Relaxed structures from a DFT study of interstitial H next to interstitial H in GaAs (F-43m)

They can include metastable forms, forms that only their symmetry keeps from distorting, and reference structures, such as a clean host or a free molecule. Many lattices were held, and may come from another functional. Learned potentials proposed many of the starting structures, and made any amorphous part.

A supercell with the defect (108 As, 108 Ga and 2 H atoms), relaxed in r2SCAN:
218
Lattice="0 0 -17.0037 17.0042 0 0 0 -17.0043 0" pbc="T T T"
Ga 2.834 -14.171 -17.002
Ga 8.503 -14.174 -17.002
Ga 5.667 -11.338 -17.002
Ga 11.339 -11.337 -17.002
Ga 17.002 -11.337 -17.001
Ga 2.832 -8.502 -17.002
Ga 8.503 -8.501 -17.002
Ga 14.173 -8.502 -17.001
Ga 5.668 -5.665 -17.002
Ga 11.337 -5.668 -17.002
Ga 8.503 -2.831 -17.002
Ga 5.668 -0.003 -17.002
As 1.416 -15.588 -15.586
As 7.085 -15.59 -15.587
As 12.754 -15.588 -15.587
As 4.25 -12.754 -15.586
As 9.92 -12.754 -15.588
As 15.587 -12.755 -15.587
As 1.415 -9.919 -15.587
As 7.085 -9.919 -15.587
As 12.755 -9.919 -15.587
As 4.25 -7.084 -15.587
As 9.92 -7.084 -15.586
As 15.587 -7.084 -15.587
As 1.417 -4.25 -15.587
As 12.754 -4.25 -15.586
As 7.085 -4.248 -15.587
As 4.25 -1.417 -15.587
As 9.92 -1.417 -15.587
As 15.587 -1.417 -15.587
Ga 0.001 -14.171 -14.169
Ga 5.668 -14.174 -14.172
Ga 11.337 -14.172 -14.171
Ga 2.832 -11.337 -14.171
Ga 8.503 -11.338 -14.171
Ga 14.173 -11.337 -14.172
Ga 5.667 -8.501 -14.171
Ga 11.339 -8.502 -14.171
Ga 17.002 -8.502 -14.172
Ga 2.834 -5.667 -14.171
Ga 8.503 -5.665 -14.172
Ga 14.17 -5.668 -14.169
Ga 0 -2.834 -14.17
Ga 5.668 -2.832 -14.171
Ga 11.337 -2.835 -14.169
Ga 2.834 0 -14.169
Ga 8.503 -0.003 -14.171
Ga 14.171 -0.001 -14.17
As 4.25 -15.587 -12.753
As 9.921 -15.591 -12.757
As 15.588 -15.588 -12.754
As 1.417 -12.754 -12.753
As 7.085 -12.757 -12.757
As 12.758 -12.755 -12.757
As 4.248 -9.919 -12.757
As 9.922 -9.92 -12.757
As 15.587 -9.919 -12.755
As 1.413 -7.083 -12.757
As 7.085 -7.082 -12.757
As 12.753 -7.084 -12.753
As 9.92 -4.251 -12.752
As 15.587 -4.25 -12.753
As 4.249 -4.247 -12.757
As 1.417 -1.417 -12.753
As 7.085 -1.417 -12.753
As 12.754 -1.417 -12.753
Ga 2.836 -14.168 -11.334
Ga 8.501 -14.178 -11.344
Ga 14.172 -14.172 -11.336
Ga -0.001 -11.337 -11.338
Ga 5.669 -11.337 -11.345
Ga 11.346 -11.335 -11.345
Ga 2.826 -8.503 -11.344
Ga 8.503 -8.502 -11.346
Ga 14.172 -8.502 -11.338
Ga -0.001 -5.667 -11.336
Ga 5.669 -5.661 -11.344
Ga 11.335 -5.67 -11.334
Ga 2.834 -2.833 -11.336
Ga 8.502 -2.834 -11.337
Ga 14.17 -2.835 -11.336
Ga 0.001 0 -11.336
Ga 5.668 -0.001 -11.337
Ga 11.337 -0.002 -11.336
As 1.418 -15.587 -9.92
As 7.085 -15.588 -9.921
As 12.757 -15.591 -9.92
As 9.94 -12.773 -9.94
As 15.588 -12.754 -9.92
As 4.251 -12.749 -9.919
As 1.413 -9.919 -9.922
As 7.086 -9.919 -9.941
As 12.757 -9.919 -9.922
As 4.232 -7.066 -9.938
As 9.919 -7.089 -9.919
As 15.587 -7.084 -9.92
As 7.085 -4.25 -9.92
As 12.753 -4.251 -9.92
As 1.413 -4.247 -9.92
As 4.251 -1.417 -9.919
As 9.919 -1.417 -9.919
As 15.587 -1.417 -9.92
Ga -0.002 -14.174 -8.502
Ga 5.666 -14.173 -8.504
Ga 11.345 -14.178 -8.501
Ga 8.536 -11.354 -8.534
Ga 2.825 -11.337 -8.501
Ga 14.172 -11.338 -8.503
Ga -0.001 -8.501 -8.503
Ga 5.638 -8.486 -8.533
Ga 11.346 -8.503 -8.501
Ga 2.826 -5.661 -8.501
Ga 8.505 -5.666 -8.504
Ga 14.172 -5.665 -8.502
Ga -0.001 -2.832 -8.502
Ga 5.668 -2.834 -8.502
Ga 11.337 -2.834 -8.502
Ga 2.833 -0.001 -8.502
Ga 8.502 0 -8.502
Ga 14.172 -0.003 -8.502
As 4.249 -15.588 -7.085
As 9.92 -15.588 -7.085
As 15.587 -15.59 -7.085
As 1.413 -12.756 -7.085
As 7.085 -12.766 -7.085
As 12.757 -12.756 -7.085
H 7.034 -10.291 -7.137
As 4.229 -9.919 -7.085
As 9.939 -9.919 -7.084
As 15.587 -9.919 -7.085
H 7.114 -9.55 -7.056
As 1.413 -7.082 -7.085
As 7.086 -7.073 -7.084
As 12.757 -7.082 -7.085
As 4.25 -4.25 -7.085
As 9.92 -4.25 -7.085
As 15.587 -4.248 -7.085
As 1.417 -1.417 -7.085
As 7.085 -1.417 -7.085
As 12.753 -1.417 -7.085
Ga 2.826 -14.178 -5.669
Ga 8.505 -14.173 -5.665
Ga 14.172 -14.174 -5.667
Ga -0.002 -11.338 -5.667
Ga 11.345 -11.336 -5.668
Ga 2.824 -8.502 -5.668
Ga 14.172 -8.501 -5.667
Ga 5.665 -5.666 -5.665
Ga 11.346 -5.66 -5.669
Ga 17.003 -5.665 -5.667
Ga 2.833 -2.834 -5.668
Ga 8.502 -2.834 -5.668
Ga 14.172 -2.831 -5.668
Ga -0.001 -0.003 -5.668
Ga 5.668 0 -5.668
Ga 11.337 -0.001 -5.668
Ga 5.636 -11.354 -5.635
Ga 8.538 -8.482 -5.632
As 12.753 -15.587 -4.25
As 15.587 -12.754 -4.25
As 9.919 -12.75 -4.251
As 4.251 -7.089 -4.251
As 15.588 -7.084 -4.25
As 1.417 -4.251 -4.25
As 4.251 -1.417 -4.251
As 9.919 -1.417 -4.251
As 1.413 -15.591 -4.25
As 7.085 -15.588 -4.25
As 4.231 -12.772 -4.231
As 1.413 -9.919 -4.248
As 7.086 -9.918 -4.232
As 12.757 -9.919 -4.248
As 9.941 -7.064 -4.229
As 7.085 -4.25 -4.25
As 12.757 -4.247 -4.249
As 15.587 -1.417 -4.25
Ga -0.001 -14.171 -2.833
Ga 5.67 -14.178 -2.825
Ga 11.335 -14.169 -2.835
Ga 2.825 -11.335 -2.825
Ga 8.502 -11.336 -2.825
Ga 14.172 -11.337 -2.831
Ga -0.001 -8.502 -2.831
Ga 5.669 -8.503 -2.825
Ga 11.346 -8.504 -2.824
Ga 2.836 -5.67 -2.835
Ga 8.501 -5.66 -2.825
Ga 14.172 -5.667 -2.833
Ga 0.001 -2.834 -2.833
Ga 5.668 -2.834 -2.833
Ga 11.337 -2.832 -2.833
Ga 2.834 -0.002 -2.833
Ga 8.503 -0.001 -2.833
Ga 14.17 0 -2.833
As 4.25 -15.591 -1.413
As 9.92 -15.587 -1.418
As 15.587 -15.588 -1.416
As 1.413 -12.755 -1.413
As 7.085 -12.756 -1.413
As 12.753 -12.754 -1.417
As 4.248 -9.919 -1.413
As 9.922 -9.919 -1.413
As 15.587 -9.919 -1.415
As 1.417 -7.085 -1.417
As 7.085 -7.082 -1.413
As 12.758 -7.083 -1.413
As 4.25 -4.251 -1.418
As 15.588 -4.25 -1.416
As 9.921 -4.247 -1.413
As 1.417 -1.417 -1.417
As 7.085 -1.417 -1.417
As 12.754 -1.417 -1.417
Ga 14.17 -14.171 0
Ga 0.001 -5.668 0
Ga 2.834 -2.834 0
Ga 14.171 -2.834 0.001
Ga 0 -0.001 0
Ga 11.337 0 0
